Relaxed crystal structures

MoBeB (I41md), relaxed in r2SCAN:
{"group": "I4_1md", "cell": {"a": 3.151, "c": 11.241}, "sites": [["Mo", "4a", 0, 0, 0], ["Be", "4a", 0, 0, 0.4153], ["B", "4a", 0, 0, 0.58]]}
